Relaxed surfaces of AsPSc2 (R-3m)

Miller indices refer to the conventional cell with roughly a = 3.8 Å, c = 18.7 Å. A slab's termination, or an adsorbate's site, needn't be the most stable one. Unless it was free, the lattice is the bulk crystal's, which may come from another functional.

A (10-14) slab (6 As, 6 P and 12 Sc atoms), relaxed in r2SCAN:
24
Lattice="3.8133 0 0 0 7.6352 0 0 0 28.4434" pbc="T T F"
As 1.907 1.916 7.35
P 1.907 5.742 7.437
Sc 0 3.871 7.562
Sc 0 7.606 7.597
Sc 1.907 5.773 10.138
P 0 0.012 10.184
Sc 1.907 1.879 10.173
As 0 3.822 10.194
Sc 0 0.043 12.856
P 1.907 1.913 12.857
Sc 0 3.783 12.914
As 1.907 5.73 12.865
Sc 1.907 1.947 15.53
As 0 0 15.579
P 0 3.817 15.587
Sc 1.907 5.688 15.588
As 1.907 1.909 18.25
Sc 0 3.852 18.27
P 1.907 5.719 18.259
Sc 0 7.593 18.306
Sc 1.907 5.76 20.846
Sc 1.907 1.86 20.882
P 0 7.624 21.006
As 0 3.815 21.093
